Relaxed structures from a DFT study of iPrOH adsorbed on hydroxylated wurtzite ZnO(10-10), with 3.0 terminal OH, 3.0 bridging OH and 3.0 H2O per nm²

They can include metastable forms and reference structures, such as a clean host or a free molecule. Learned potentials proposed many of the starting structures, and made any amorphous part.

A slab (C3H40O81Zn64), relaxed in r2SCAN+rVV10 with the first 88 atoms held:
188
Lattice="12.9027 0 0 0 10.3924 0 0 0 35" pbc="T T F"
H 1.854 4.167 5.003
H 8.318 4.17 5.008
H 1.847 9.373 5
H 8.319 9.37 5.009
H 6.069 4.037 5.57
H 12.515 4.037 5.569
H 6.075 9.238 5.571
H 12.517 9.236 5.568
O 1.286 4.003 5.761
O 5.088 4.026 5.765
O 7.744 4.007 5.762
O 11.533 4.026 5.764
O 1.282 9.206 5.76
O 5.092 9.226 5.764
O 7.747 9.205 5.763
O 11.533 9.224 5.76
H 4.942 3.122 6.176
H 11.389 3.121 6.174
H 4.946 8.321 6.171
H 11.388 8.32 6.169
H 1.544 2.453 6.562
H 7.999 2.456 6.565
H 1.546 7.647 6.561
H 8.002 7.651 6.565
O 4.84 1.925 7.349
O 11.291 1.925 7.347
Zn 1.596 5.087 7.326
Zn 8.048 5.091 7.327
O 4.841 7.121 7.347
O 11.292 7.121 7.347
Zn 1.595 10.286 7.326
Zn 8.048 10.287 7.33
Zn 4.858 0.016 7.388
Zn 11.307 0.016 7.384
O 1.598 1.899 7.387
O 8.049 1.902 7.389
Zn 4.857 5.213 7.388
Zn 11.308 5.212 7.388
O 1.599 7.095 7.386
O 8.051 7.097 7.39
Zn 3.285 2.573 8.286
Zn 6.37 2.577 8.334
Zn 9.738 2.574 8.288
Zn 12.822 2.575 8.333
O 3.223 4.545 8.29
O 9.675 4.546 8.292
Zn 3.287 7.769 8.285
Zn 6.372 7.772 8.333
Zn 9.739 7.77 8.288
Zn 12.823 7.772 8.332
O 3.223 9.742 8.289
O 9.676 9.742 8.292
O 0.008 4.541 8.365
O 6.46 4.542 8.366
O 0.007 9.737 8.365
O 6.46 9.737 8.367
O 3.217 1.942 10.145
O 9.669 1.943 10.146
O 3.217 7.139 10.144
O 9.669 7.139 10.147
O 0 1.941 10.18
O 6.451 1.942 10.181
Zn 0.002 5.164 10.217
Zn 3.221 5.161 10.169
Zn 6.453 5.164 10.218
Zn 9.673 5.161 10.171
O 0 7.138 10.18
O 6.451 7.138 10.181
Zn 0.001 10.359 10.217
Zn 3.221 10.357 10.169
Zn 6.452 10.36 10.218
Zn 9.673 10.357 10.171
Zn 1.617 2.58 11.08
Zn 4.825 2.575 11.082
Zn 8.068 2.58 11.08
Zn 11.278 2.576 11.082
O 1.624 4.546 11.136
O 4.824 4.545 11.131
O 8.075 4.546 11.136
O 11.277 4.545 11.132
Zn 1.617 7.777 11.079
Zn 4.826 7.771 11.081
Zn 8.068 7.777 11.08
Zn 11.279 7.772 11.082
O 1.623 9.742 11.136
O 4.824 9.74 11.131
O 8.075 9.743 11.136
O 11.276 9.74 11.132
O 1.603 7.159 12.948
O 1.59 1.966 12.958
O 4.836 1.959 12.954
O 8.05 1.963 12.955
O 11.291 1.96 12.96
Zn 1.612 5.19 12.986
Zn 4.838 5.186 12.983
Zn 8.056 5.192 12.986
Zn 11.291 5.182 12.985
O 4.842 7.157 12.956
O 8.048 7.161 12.951
O 11.291 7.157 12.958
Zn 1.614 10.39 12.986
Zn 4.843 10.379 12.983
Zn 8.065 10.386 12.993
Zn 11.286 10.381 12.985
Zn 3.212 2.585 13.878
Zn 6.443 2.584 13.906
Zn 9.668 2.571 13.89
Zn 12.893 2.574 13.932
O 0.006 4.549 13.912
O 9.667 4.544 13.889
O 3.222 4.557 13.905
O 6.451 4.561 13.927
Zn 0.002 7.784 13.901
Zn 3.217 7.78 13.879
Zn 6.447 7.776 13.916
Zn 9.665 7.797 13.867
O 0.003 9.761 13.917
O 3.224 9.752 13.901
O 6.456 9.753 13.926
O 9.674 9.768 13.929
Zn 3.302 -0.001 15.746
O 3.198 1.963 15.725
Zn 9.733 5.195 15.724
O 3.211 7.152 15.725
O 9.636 7.158 15.708
Zn 9.767 0 15.795
O 6.428 1.963 15.779
O 9.664 1.961 15.752
O 12.864 1.969 15.826
Zn 3.298 5.188 15.753
Zn 6.374 5.193 15.785
Zn 12.859 5.186 15.764
O 0.017 7.155 15.77
O 6.441 7.165 15.794
Zn 6.384 10.382 15.783
Zn 12.841 10.387 15.774
Zn 11.267 7.768 16.65
Zn 8.047 2.515 16.741
Zn 4.802 2.632 16.7
Zn 11.247 2.67 16.728
O 1.622 4.502 16.696
O 4.831 4.541 16.739
O 8.064 4.519 16.683
O 11.286 4.589 16.684
Zn 4.809 7.832 16.702
O 1.621 9.709 16.671
O 4.834 9.741 16.733
O 8.07 9.719 16.708
O 11.306 9.681 16.711
Zn 1.61 2.494 16.782
Zn 1.622 7.713 16.761
Zn 8.063 7.71 16.763
H 1.664 5.06 17.517
H 8.12 5.07 17.508
H 1.686 10.277 17.491
H 8.098 10.277 17.529
H 4.737 0.542 17.909
H 4.727 5.741 17.915
H 11.184 5.713 17.869
H 11.843 10.035 18.159
O 1.951 1.387 18.314
O 4.594 1.444 18.326
O 8.286 1.453 18.335
O 1.923 6.623 18.322
O 4.579 6.645 18.325
O 8.381 6.623 18.322
O 11.044 6.616 18.301
H 3.616 1.445 18.539
H 10.065 6.631 18.503
H 3.597 6.656 18.517
H 9.846 1.848 18.632
O 10.811 2.129 18.601
H 11.341 1.341 18.902
H 1.252 1.316 18.973
H 7.645 1.611 19.034
O 12.231 10.359 19.034
H 1.348 6.78 19.076
H 7.81 6.78 19.078
H 9.905 9.062 19.188
H 12.248 8.45 19.811
C 11.845 9.439 20.069
C 10.332 9.339 20.155
H 9.901 10.298 20.455
H 10.036 8.581 20.883
H 0.655 9.986 21.257
C 12.472 9.927 21.356
H 12.092 0.528 21.604
H 12.236 9.253 22.181

A slab (C3H40O81Zn64), relaxed in r2SCAN+rVV10 with the first 88 atoms held:
188
Lattice="12.9027 0 0 0 10.3924 0 0 0 35" pbc="T T F"
H 1.854 4.167 5.003
H 8.318 4.17 5.008
H 1.847 9.373 5
H 8.319 9.37 5.009
H 6.069 4.037 5.57
H 12.515 4.037 5.569
H 6.075 9.238 5.571
H 12.517 9.236 5.568
O 1.286 4.003 5.761
O 5.088 4.026 5.765
O 7.744 4.007 5.762
O 11.533 4.026 5.764
O 1.282 9.206 5.76
O 5.092 9.226 5.764
O 7.747 9.205 5.763
O 11.533 9.224 5.76
H 4.942 3.122 6.176
H 11.389 3.121 6.174
H 4.946 8.321 6.171
H 11.388 8.32 6.169
H 1.544 2.453 6.562
H 7.999 2.456 6.565
H 1.546 7.647 6.561
H 8.002 7.651 6.565
O 4.84 1.925 7.349
O 11.291 1.925 7.347
Zn 1.596 5.087 7.326
Zn 8.048 5.091 7.327
O 4.841 7.121 7.347
O 11.292 7.121 7.347
Zn 1.595 10.286 7.326
Zn 8.048 10.287 7.33
Zn 4.858 0.016 7.388
Zn 11.307 0.016 7.384
O 1.598 1.899 7.387
O 8.049 1.902 7.389
Zn 4.857 5.213 7.388
Zn 11.308 5.212 7.388
O 1.599 7.095 7.386
O 8.051 7.097 7.39
Zn 3.285 2.573 8.286
Zn 6.37 2.577 8.334
Zn 9.738 2.574 8.288
Zn 12.822 2.575 8.333
O 3.223 4.545 8.29
O 9.675 4.546 8.292
Zn 3.287 7.769 8.285
Zn 6.372 7.772 8.333
Zn 9.739 7.77 8.288
Zn 12.823 7.772 8.332
O 3.223 9.742 8.289
O 9.676 9.742 8.292
O 0.008 4.541 8.365
O 6.46 4.542 8.366
O 0.007 9.737 8.365
O 6.46 9.737 8.367
O 3.217 1.942 10.145
O 9.669 1.943 10.146
O 3.217 7.139 10.144
O 9.669 7.139 10.147
O 0 1.941 10.18
O 6.451 1.942 10.181
Zn 0.002 5.164 10.217
Zn 3.221 5.161 10.169
Zn 6.453 5.164 10.218
Zn 9.673 5.161 10.171
O 0 7.138 10.18
O 6.451 7.138 10.181
Zn 0.001 10.359 10.217
Zn 3.221 10.357 10.169
Zn 6.452 10.36 10.218
Zn 9.673 10.357 10.171
Zn 1.617 2.58 11.08
Zn 4.825 2.575 11.082
Zn 8.068 2.58 11.08
Zn 11.278 2.576 11.082
O 1.624 4.546 11.136
O 4.824 4.545 11.131
O 8.075 4.546 11.136
O 11.277 4.545 11.132
Zn 1.617 7.777 11.079
Zn 4.826 7.771 11.081
Zn 8.068 7.777 11.08
Zn 11.279 7.772 11.082
O 1.623 9.742 11.136
O 4.824 9.74 11.131
O 8.075 9.743 11.136
O 11.276 9.74 11.132
O 1.6 7.16 12.949
O 1.589 1.963 12.957
O 4.834 1.958 12.953
O 8.049 1.96 12.953
O 11.292 1.959 12.959
Zn 1.613 5.191 12.985
Zn 4.837 5.185 12.982
Zn 8.055 5.193 12.984
Zn 11.293 5.181 12.985
O 4.841 7.156 12.955
O 8.05 7.162 12.95
O 11.293 7.157 12.96
Zn 1.608 10.387 12.989
Zn 4.843 10.379 12.983
Zn 8.069 10.384 12.996
Zn 11.287 10.38 12.988
Zn 3.211 2.584 13.876
Zn 6.442 2.583 13.902
Zn 9.668 2.567 13.887
Zn 12.893 2.57 13.934
O 0.009 4.547 13.909
O 9.666 4.541 13.88
O 3.222 4.556 13.905
O 6.45 4.56 13.923
Zn 0.002 7.786 13.908
Zn 3.217 7.779 13.878
Zn 6.447 7.776 13.912
Zn 9.666 7.8 13.866
O 0 9.763 13.932
O 3.223 9.751 13.899
O 6.457 9.753 13.924
O 9.678 9.77 13.938
O 3.196 1.961 15.723
O 9.661 1.951 15.747
Zn 9.726 5.203 15.709
O 3.213 7.151 15.723
O 9.636 7.165 15.708
Zn 3.3 10.389 15.744
O 6.425 1.961 15.774
O 12.86 1.963 15.827
Zn 3.3 5.188 15.754
Zn 6.373 5.192 15.78
Zn 12.867 5.193 15.758
O 0.018 7.162 15.779
O 6.441 7.164 15.789
Zn 6.385 10.381 15.781
Zn 9.779 10.382 15.811
Zn 12.831 10.378 15.798
Zn 8.044 2.511 16.731
Zn 4.801 2.629 16.696
Zn 11.24 2.677 16.71
O 1.622 4.5 16.695
O 4.834 4.538 16.736
O 8.066 4.516 16.672
O 11.285 4.592 16.655
Zn 4.812 7.831 16.699
Zn 11.264 7.767 16.664
O 1.623 9.707 16.678
O 4.834 9.74 16.731
O 8.069 9.718 16.711
Zn 1.608 2.492 16.778
Zn 1.629 7.711 16.768
Zn 8.061 7.711 16.762
O 11.306 9.679 16.761
H 1.669 5.054 17.518
H 8.117 5.066 17.499
H 1.697 10.283 17.493
H 8.094 10.273 17.535
H 11.163 5.674 17.825
H 4.737 0.539 17.904
H 4.745 5.741 17.912
O 1.948 1.384 18.311
O 4.596 1.44 18.323
O 8.269 1.466 18.339
O 1.953 6.614 18.32
O 4.597 6.644 18.322
O 8.364 6.614 18.317
O 11.018 6.571 18.279
H 11.83 10.047 18.273
H 3.62 1.442 18.539
H 10.039 6.584 18.481
H 3.611 6.651 18.507
H 9.821 1.909 18.627
O 10.781 2.204 18.593
H 11.324 1.422 18.892
H 1.238 1.309 18.957
H 7.613 1.631 19.022
O 12.211 0.091 19.096
H 1.412 6.798 19.092
H 7.788 6.766 19.071
H 10.133 8.762 19.4
H 12.489 7.814 19.669
H 9.737 10.318 20.145
C 10.349 9.42 20.246
C 11.828 9.764 20.282
H 0.862 8.831 20.406
C 12.712 8.542 20.453
H 12.018 0.072 21.103
H 10.052 8.898 21.158
H 12.526 8.061 21.416

A slab (C3H40O81Zn64), relaxed in r2SCAN+rVV10 with the first 88 atoms held:
188
Lattice="12.9027 0 0 0 10.3924 0 0 0 35" pbc="T T F"
H 1.854 4.167 5.003
H 8.318 4.17 5.008
H 1.847 9.373 5
H 8.319 9.37 5.009
H 6.069 4.037 5.57
H 12.515 4.037 5.569
H 6.075 9.238 5.571
H 12.517 9.236 5.568
O 1.286 4.003 5.761
O 5.088 4.026 5.765
O 7.744 4.007 5.762
O 11.533 4.026 5.764
O 1.282 9.206 5.76
O 5.092 9.226 5.764
O 7.747 9.205 5.763
O 11.533 9.224 5.76
H 4.942 3.122 6.176
H 11.389 3.121 6.174
H 4.946 8.321 6.171
H 11.388 8.32 6.169
H 1.544 2.453 6.562
H 7.999 2.456 6.565
H 1.546 7.647 6.561
H 8.002 7.651 6.565
O 4.84 1.925 7.349
O 11.291 1.925 7.347
Zn 1.596 5.087 7.326
Zn 8.048 5.091 7.327
O 4.841 7.121 7.347
O 11.292 7.121 7.347
Zn 1.595 10.286 7.326
Zn 8.048 10.287 7.33
Zn 4.858 0.016 7.388
Zn 11.307 0.016 7.384
O 1.598 1.899 7.387
O 8.049 1.902 7.389
Zn 4.857 5.213 7.388
Zn 11.308 5.212 7.388
O 1.599 7.095 7.386
O 8.051 7.097 7.39
Zn 3.285 2.573 8.286
Zn 6.37 2.577 8.334
Zn 9.738 2.574 8.288
Zn 12.822 2.575 8.333
O 3.223 4.545 8.29
O 9.675 4.546 8.292
Zn 3.287 7.769 8.285
Zn 6.372 7.772 8.333
Zn 9.739 7.77 8.288
Zn 12.823 7.772 8.332
O 3.223 9.742 8.289
O 9.676 9.742 8.292
O 0.008 4.541 8.365
O 6.46 4.542 8.366
O 0.007 9.737 8.365
O 6.46 9.737 8.367
O 3.217 1.942 10.145
O 9.669 1.943 10.146
O 3.217 7.139 10.144
O 9.669 7.139 10.147
O 0 1.941 10.18
O 6.451 1.942 10.181
Zn 0.002 5.164 10.217
Zn 3.221 5.161 10.169
Zn 6.453 5.164 10.218
Zn 9.673 5.161 10.171
O 0 7.138 10.18
O 6.451 7.138 10.181
Zn 0.001 10.359 10.217
Zn 3.221 10.357 10.169
Zn 6.452 10.36 10.218
Zn 9.673 10.357 10.171
Zn 1.617 2.58 11.08
Zn 4.825 2.575 11.082
Zn 8.068 2.58 11.08
Zn 11.278 2.576 11.082
O 1.624 4.546 11.136
O 4.824 4.545 11.131
O 8.075 4.546 11.136
O 11.277 4.545 11.132
Zn 1.617 7.777 11.079
Zn 4.826 7.771 11.081
Zn 8.068 7.777 11.08
Zn 11.279 7.772 11.082
O 1.623 9.742 11.136
O 4.824 9.74 11.131
O 8.075 9.743 11.136
O 11.276 9.74 11.132
O 1.598 1.961 12.952
O 4.844 1.961 12.958
O 8.048 1.961 12.952
O 11.293 1.96 12.955
Zn 1.603 5.191 12.986
Zn 4.841 5.182 12.984
Zn 8.059 5.193 12.989
Zn 11.287 5.186 12.985
O 1.596 7.161 12.951
O 4.841 7.155 12.958
O 8.045 7.162 12.953
O 11.288 7.157 12.955
Zn 1.613 10.385 12.991
Zn 4.84 10.382 12.981
Zn 8.061 10.384 12.991
Zn 11.294 10.38 12.984
Zn 3.216 2.579 13.875
Zn 6.452 2.582 13.918
Zn 9.668 2.587 13.875
Zn 12.898 2.58 13.912
O -0.001 4.558 13.923
O 3.218 4.553 13.896
O 6.453 4.559 13.928
O 9.67 4.559 13.905
Zn 3.216 7.78 13.872
Zn 6.448 7.774 13.922
Zn 9.664 7.782 13.883
Zn 12.894 7.778 13.911
O 0.006 9.755 13.926
O 3.228 9.753 13.915
O 6.448 9.753 13.927
O 9.676 9.755 13.901
Zn 9.764 0.007 15.748
O 3.213 1.946 15.723
O 9.663 1.968 15.721
Zn 3.284 5.198 15.735
O 3.195 7.165 15.725
O 9.649 7.155 15.724
O 6.444 1.96 15.798
O 12.897 1.962 15.788
Zn 6.391 5.195 15.787
Zn 9.741 5.194 15.755
Zn 12.822 5.19 15.78
O 6.437 7.167 15.801
O 12.884 7.162 15.785
Zn 3.309 10.374 15.762
Zn 6.389 10.382 15.779
Zn 12.835 10.383 15.784
O 8.087 9.711 16.643
Zn 1.617 2.508 16.747
Zn 4.814 2.649 16.678
Zn 11.265 2.635 16.702
O 1.613 4.513 16.681
O 8.062 4.515 16.696
O 11.28 4.543 16.732
O 4.822 4.55 16.71
Zn 4.804 7.788 16.715
Zn 11.249 7.828 16.699
O 1.625 9.712 16.699
O 11.29 9.736 16.733
Zn 8.075 2.507 16.77
Zn 1.599 7.703 16.757
Zn 8.061 7.711 16.794
O 4.847 9.726 16.778
H 1.65 5.068 17.506
H 8.113 5.072 17.522
H 8.094 10.171 17.515
H 1.663 10.263 17.523
H 4.676 0.612 17.914
H 11.187 0.55 17.92
H 4.674 5.693 17.893
H 11.184 5.746 17.919
O 1.922 1.446 18.331
O 4.543 1.505 18.333
O 8.417 1.466 18.343
O 11.043 1.454 18.324
O 1.87 6.611 18.321
O 4.515 6.591 18.317
O 8.398 6.593 18.323
O 11.03 6.648 18.325
H 5.862 9.415 18.317
H 3.552 1.524 18.515
H 10.053 1.472 18.513
H 3.531 6.605 18.501
H 10.041 6.651 18.509
O 6.547 9.071 18.92
H 1.341 1.616 19.077
H 7.859 1.628 19.107
H 1.28 6.769 19.063
H 7.832 6.869 19.051
H 4.074 9.547 19.891
C 6.204 9.448 20.261
H 6.312 0.147 20.351
H 4.645 7.986 20.507
C 4.771 9.067 20.584
H 8.225 9.014 20.868
H 7.077 7.684 21.124
C 7.205 8.769 21.17
H 4.507 9.387 21.595
H 7.063 9.082 22.205
